Relaxed structures: Pa-3 RuS2(100) on P-43m Cu3NbSe4(100)

2 cells of RuS2(100) on 2 of Cu3NbSe4(100), with [01-1] along [011]; the film is strained by +0.1% and +0.1% in the plane and +0.1% along its normal. The learned potential PET-MAD placed the film on the substrate, for up to three pairs of terminations. DFT then relaxed up to 6 Å on each side of the interface, with the rest of the substrate held and the rest of the film rigid, and the same atoms of each slab alone.

The interface (24 Cu, 8 Nb, 32 Ru, 64 S and 32 Se atoms), relaxed in r2SCAN+rVV10:
160
Lattice="5.6223 5.6223 0 -5.6223 5.6223 0 0 0 57.6" pbc="T T F"
Cu 2.804 2.813 6.933
Se -1.383 4.239 8.047
Se 1.382 7.003 8.044
Se 1.373 1.376 8.069
Se -1.377 9.865 8.067
Nb 2.81 8.432 9.379
Nb 2.809 2.81 9.518
Cu -0.012 2.856 9.47
Cu -2.77 5.608 9.468
Cu 2.76 5.633 9.47
Cu 0.01 8.381 9.469
Se 4.21 7.029 10.839
Se 1.406 9.831 10.839
Se 1.393 4.223 10.905
Se -1.401 7.014 10.903
Cu -2.811 2.811 12.262
Cu 2.811 2.811 12.262
Se 1.397 1.397 13.658
Se -1.397 4.226 13.658
Se 4.226 4.226 13.658
Se 1.397 7.019 13.658
Nb -2.811 2.811 15.073
Cu 0 2.811 15.073
Nb 2.811 2.811 15.073
Cu -2.811 5.622 15.073
Cu 2.811 5.622 15.073
Cu 0 8.433 15.073
Se -1.397 1.397 16.487
Se -4.226 4.226 16.487
Se 1.397 4.226 16.487
Se -1.397 7.019 16.487
Cu -2.811 2.811 17.884
Cu 2.811 2.811 17.884
Se 1.397 1.397 19.281
Se -1.397 4.226 19.281
Se 4.226 4.226 19.281
Se 1.397 7.019 19.281
Nb -2.811 2.811 20.695
Cu 0 2.811 20.695
Nb 2.811 2.811 20.695
Cu -2.811 5.622 20.695
Cu 2.811 5.622 20.695
Cu 0 8.433 20.695
Se -1.397 1.397 22.109
Se -4.226 4.226 22.109
Se 1.397 4.226 22.109
Se -1.397 7.019 22.109
Cu 2.823 2.831 23.532
Cu 2.794 8.413 23.468
Se -1.394 4.239 24.818
Se 1.389 6.959 24.849
Se 4.199 4.263 24.937
Se -4.181 7.028 24.918
Cu 0.018 2.873 26.247
Cu 0.003 8.399 26.224
Nb 2.802 8.427 26.202
Cu -2.714 5.643 26.317
Cu 2.766 5.63 26.395
Nb -2.795 8.438 26.386
Se 1.354 9.871 27.582
Se -1.343 1.487 27.672
Se -1.303 7.061 27.726
Se 1.361 4.179 27.753
Cu -2.405 3.378 28.758
S 4.487 4.848 29.818
S -3.962 6.458 29.815
S 1.666 6.464 29.831
S -1.124 4.875 29.896
Ru 1.01 4.292 30.448
Ru -1.809 7.022 30.443
Ru 3.813 7.018 30.466
Ru 1.013 9.906 30.474
S 0.418 2.07 31.01
S 3.229 3.616 31.001
S 0.406 7.692 31.023
S -2.421 3.599 31.118
S 0.452 4.874 32.581
S -2.367 6.437 32.572
S 3.252 6.423 32.583
S 0.444 10.504 32.576
Ru 1.079 1.439 33.217
Ru -1.733 4.24 33.246
Ru 3.892 4.244 33.215
Ru 1.075 7.059 33.223
S -1.094 2.07 33.859
S 1.717 3.611 33.85
S -1.098 7.694 33.851
S 1.711 9.232 33.864
S -1.093 4.878 35.401
S 4.53 4.878 35.401
S -3.908 6.426 35.398
S 1.714 6.426 35.398
Ru 1.084 4.251 36.027
Ru -1.728 7.059 36.029
Ru 3.894 7.059 36.029
Ru 1.084 9.873 36.027
S 0.454 2.071 36.656
S -2.358 3.618 36.658
S 3.264 3.618 36.658
S 0.454 7.694 36.656
S 0.456 4.882 38.21
S -2.361 6.428 38.209
S 3.261 6.428 38.209
S 0.455 10.504 38.21
Ru 1.083 1.435 38.839
Ru -1.723 4.247 38.839
Ru 3.899 4.247 38.839
Ru 1.083 7.057 38.839
S -1.097 2.067 39.469
S 1.718 3.614 39.467
S -1.097 7.689 39.469
S 1.718 9.236 39.467
S -1.093 4.878 41.023
S 4.53 4.878 41.023
S -3.908 6.426 41.02
S 1.714 6.426 41.02
Ru 1.084 4.251 41.649
Ru 1.084 9.873 41.649
Ru -1.728 7.059 41.651
Ru 3.894 7.059 41.651
S 0.454 2.071 42.278
S -2.358 3.618 42.28
S 3.264 3.618 42.28
S 0.454 7.694 42.278
S 0.456 4.882 43.832
S -2.361 6.428 43.832
S 3.261 6.428 43.832
S 0.455 10.504 43.832
Ru 1.083 1.435 44.461
Ru -1.723 4.247 44.461
Ru 3.899 4.247 44.461
Ru 1.083 7.057 44.461
S -1.097 2.067 45.091
S 1.718 3.614 45.089
S -1.097 7.689 45.091
S 1.718 9.236 45.089
S -1.092 4.886 46.633
S 4.53 4.886 46.633
S -3.903 6.415 46.632
S 1.719 6.415 46.632
Ru 1.085 4.233 47.271
Ru -1.727 7.068 47.273
Ru 3.896 7.068 47.273
Ru 1.085 9.855 47.271
S 0.434 2.058 47.912
S -2.378 3.621 47.913
S 3.244 3.621 47.913
S 0.434 7.68 47.912
S 0.373 4.873 49.478
S -2.439 6.424 49.48
S 3.183 6.424 49.48
S 0.373 10.496 49.478
Ru 0.971 1.464 49.981
Ru -1.838 4.206 49.982
Ru 3.784 4.206 49.982
Ru 0.971 7.087 49.981
S -1.161 2.067 50.678
S 1.648 3.608 50.677
S -1.161 7.689 50.678
S 1.648 9.231 50.677

The strained slab of Pa-3 RuS2(100) alone (32 Ru and 64 S atoms), relaxed in r2SCAN+rVV10:
96
Lattice="5.6223 5.6223 0 -5.6223 5.6223 0 0 0 34.56" pbc="T T F"
S -1.142 4.886 6.854
S 4.48 4.886 6.854
S -3.954 6.426 6.854
S 1.668 6.426 6.854
Ru 0.969 4.288 7.55
Ru 0.969 9.91 7.549
Ru -1.843 7.024 7.551
Ru 3.779 7.024 7.551
S 0.376 2.068 8.057
S -2.434 3.622 8.057
S 3.188 3.622 8.057
S 0.376 7.69 8.057
S 0.427 4.885 9.614
S -2.384 6.427 9.616
S 3.238 6.427 9.615
S 0.427 10.507 9.614
Ru 1.066 1.443 10.256
Ru -1.745 4.247 10.256
Ru 3.878 4.247 10.256
Ru 1.066 7.065 10.256
S -1.11 2.076 10.896
S 1.701 3.614 10.895
S -1.11 7.698 10.896
S 1.701 9.236 10.895
S -1.101 4.881 12.436
S 4.521 4.881 12.436
S -3.917 6.43 12.433
S 1.706 6.43 12.433
Ru 1.076 4.254 13.062
Ru -1.736 7.062 13.064
Ru 3.886 7.062 13.064
Ru 1.076 9.876 13.062
S 0.446 2.075 13.691
S -2.367 3.622 13.693
S 3.256 3.622 13.693
S 0.446 7.697 13.691
S 0.447 4.885 15.245
S -2.369 6.432 15.245
S 3.253 6.432 15.245
S 0.447 10.507 15.245
Ru 1.075 1.438 15.874
Ru -1.731 4.251 15.874
Ru 3.891 4.251 15.874
Ru 1.074 7.061 15.874
S -1.105 2.07 16.504
S 1.71 3.617 16.502
S -1.105 7.692 16.504
S 1.71 9.239 16.502
S -1.101 4.881 18.058
S 4.521 4.881 18.058
S -3.917 6.43 18.055
S 1.706 6.43 18.055
Ru 1.076 4.254 18.684
Ru -1.736 7.062 18.686
Ru 3.886 7.062 18.686
Ru 1.076 9.876 18.684
S 0.446 2.075 19.313
S -2.367 3.622 19.315
S 3.256 3.622 19.315
S 0.446 7.697 19.313
S 0.447 4.885 20.867
S -2.369 6.432 20.867
S 3.253 6.432 20.867
S 0.447 10.507 20.867
Ru 1.075 1.438 21.496
Ru -1.731 4.251 21.496
Ru 3.891 4.251 21.496
Ru 1.074 7.061 21.496
S -1.105 2.07 22.126
S 1.71 3.617 22.124
S -1.105 7.692 22.126
S 1.71 9.239 22.124
S -1.1 4.889 23.669
S 4.522 4.889 23.669
S -3.911 6.419 23.668
S 1.711 6.419 23.668
Ru 1.077 4.236 24.306
Ru -1.735 7.072 24.308
Ru 3.887 7.072 24.308
Ru 1.077 9.859 24.306
S 0.426 2.061 24.947
S -2.386 3.624 24.948
S 3.236 3.624 24.948
S 0.426 7.684 24.947
S 0.364 4.877 26.513
S -2.447 6.427 26.515
S 3.175 6.427 26.515
S 0.364 10.499 26.513
Ru 0.963 1.468 27.016
Ru -1.846 4.209 27.017
Ru 3.776 4.209 27.017
Ru 0.963 7.09 27.016
S -1.169 2.07 27.714
S 1.64 3.612 27.712
S -1.169 7.692 27.714
S 1.64 9.234 27.712
